Relaxed crystal structures

KSn2F5 (I4/mmm), relaxed in r2SCAN+rVV10:
{"group": "I4/mmm", "cell": {"a": 4.342, "c": 13.947}, "sites": [["K", "2a", 0, 0, 0], ["F", "2b", 0, 0, 0.5], ["Sn", "4e", 0, 0, 0.3429], ["F", "8g", 0, 0.5, 0.1144]]}

NaSn2F5 (I4/mmm), relaxed in r2SCAN+rVV10:
{"group": "I4/mmm", "cell": {"a": 4.222, "c": 13.922}, "sites": [["Na", "2a", 0, 0, 0], ["F", "2b", 0, 0, 0.5], ["Sn", "4e", 0, 0, 0.3455], ["F", "8g", 0, 0.5, 0.1048]]}

NaSn2F5 (Ccce), relaxed in r2SCAN+rVV10:
{"group": "Ccce", "origin": 2, "cell": {"a": 5.948, "b": 14.185, "c": 5.95}, "sites": [["Na", "4a", 0, 0.25, 0.25], ["Sn", "8f", 0, 0.598, 0.25], ["F", "4b", 0, 0.25, 0.75], ["F", "16i", 0.2049, 0.1442, 0.0452]]}

NaSn2F5 (P-1), relaxed in r2SCAN+rVV10:
{"group": "P-1", "cell": {"a": 5.8, "b": 6.087, "c": 7.542, "alpha": 89.39, "beta": 69.71, "gamma": 89.74}, "sites": [["Na", "2i", 0.2279, 0.1804, 0.4994], ["Sn", "2i", 0.0966, 0.726, 0.8024], ["Sn", "2i", 0.4192, 0.741, 0.1973], ["F", "2i", 0.0908, 0.9819, 0.2586], ["F", "2i", 0.1805, 0.4352, 0.2882], ["F", "2i", 0.225, 0.7664, 0.4981], ["F", "2i", 0.3303, 0.4242, 0.6844], ["F", "2i", 0.4207, 0.9703, 0.7119]]}

AgSn2F5 (I4/mmm), relaxed in r2SCAN+rVV10:
{"group": "I4/mmm", "cell": {"a": 4.281, "c": 13.77}, "sites": [["Ag", "2a", 0, 0, 0], ["F", "2b", 0, 0, 0.5], ["Sn", "4e", 0, 0, 0.3444], ["F", "8g", 0, 0.5, 0.1085]]}

KSn2F5 (P-1), relaxed in r2SCAN+rVV10:
{"group": "P-1", "cell": {"a": 6.845, "b": 4.402, "c": 9.678, "alpha": 93.3, "beta": 87.91, "gamma": 96.43}, "sites": [["K", "2i", 0.252, 0.279, 0.0039], ["Sn", "2i", 0.5984, 0.2788, 0.3281], ["Sn", "2i", 0.0756, 0.738, 0.3266], ["F", "2i", 0.5976, 0.2012, 0.1207], ["F", "2i", 0.0871, 0.78, 0.1202], ["F", "2i", 0.3315, 0.4917, 0.2704], ["F", "2i", 0.7305, 0.7293, 0.2903], ["F", "2i", 0.9377, 0.2887, 0.2855]]}

KSn2F5 (P-1), relaxed in r2SCAN+rVV10:
{"group": "P-1", "cell": {"a": 6.835, "b": 4.4, "c": 9.972, "alpha": 91.44, "beta": 75.82, "gamma": 96.43}, "sites": [["K", "2i", 0.2489, 0.279, 0.0056], ["Sn", "2i", 0.4948, 0.2386, 0.3258], ["Sn", "2i", 0.9714, 0.6998, 0.3302], ["F", "2i", 0.5628, 0.1864, 0.1189], ["F", "2i", 0.0462, 0.7652, 0.1234], ["F", "2i", 0.2496, 0.4676, 0.2691], ["F", "2i", 0.6417, 0.6907, 0.2858], ["F", "2i", 0.8455, 0.2507, 0.2952]]}
